Computed properties of Sc3Ru2Tl (P4/mmm)

This crystal was derived from Sc3Ru2In (P4/mmm; itself a constructed crystal) by replacing In by Al, then replacing Al by Tl.

r2SCAN: meta-GGA DFT (our DFT code), gave the structure
HSE06: hybrid DFT (our DFT code), relaxed for itself
PBEsol: plane-wave DFT (our DFT code), relaxed for itself
PET-OMAD-S: machine-learned potential, relaxed for itself

Computing times, on virtual CPUs of a shared AMD EPYC server
Method | k-points | One run
r2SCAN (our DFT code) | 11×11×4 | 39 s on 1 CPU
r2SCAN (VASP) | 11×11×4 | not given
PBEsol (our DFT code) | 11×11×4 | 21 s on 1 CPU
rSCAN (GPAW) | 11×11×4 | not given
HSE06 (our DFT code) | 9×9×3 | 32 s on 4 CPUs
PET-OMAD-S | n/a | under 1 s on 1 CPU
PBEsol+DMFT (w2dynamics) | 12×12×4 | not given
One run is the wall time to compute the 6-atom cell from scratch, at fixed geometry with those k-points, plus any analysis of its bands, orbitals and charges, which differs between methods. DMFT's k-points and times are for primitive cells, which can have fewer atoms, and one run covers its bands and all the iterations of its loop.

HSE06 tends to make a metal's bands too wide and its moments too large, so a GGA is often nearer to measurement. The density of states is a broadened average over interpolated bands, and can be 20% or more from the value at the Fermi level itself.

Property | r2SCAN | HSE06 | PBEsol | PET-OMAD-S
Formation energy (eV/atom) | −0.593 | −0.689 | −0.529 | −0.539
Volume per atom (Å³) | 18.46 | 18.45 | 17.98 | 17.98
Bulk modulus (GPa) | n/a | 110 | 113 | 103
Density of states at E_F (states/eV per atom) | 0.45 | 0.37 | 0.46 | n/a
Shear modulus (GPa) | n/a | n/a | 50 | 50
Debye temperature from elasticity (K) | n/a | n/a | 310 | 311
Highest phonon at Γ (cm⁻¹) | 308 | 326 | 310 | 319

It has no band gap in r2SCAN, and the states at the Fermi level are mainly Sc d and Ru d. It has none in HSE06 either. Dynamical mean-field theory (PBEsol+DMFT in w2dynamics; U = 4.7 eV and J = 0.62 eV on Ru d) describes the paramagnet at 600 K. Such results depend on U and J. The paramagnet is a Fermi liquid. It has a mass enhancement of 1.1 and no large unscreened d moment.

At 0 K, r2SCAN finds no imaginary vibration at the zone centre.

The crystal is tetragonal (P4/mmm). Its primitive cell in fractional coordinates:
a, b, c = 3.281, 3.281, 10.289 Å; α, β, γ = 90°, 90°, 90°
Sc 0 0 0
Sc 0 0 0.2968
Sc 0 0 0.7032
Ru 0.5 0.5 0.1568
Ru 0.5 0.5 0.8432
Tl 0.5 0.5 0.5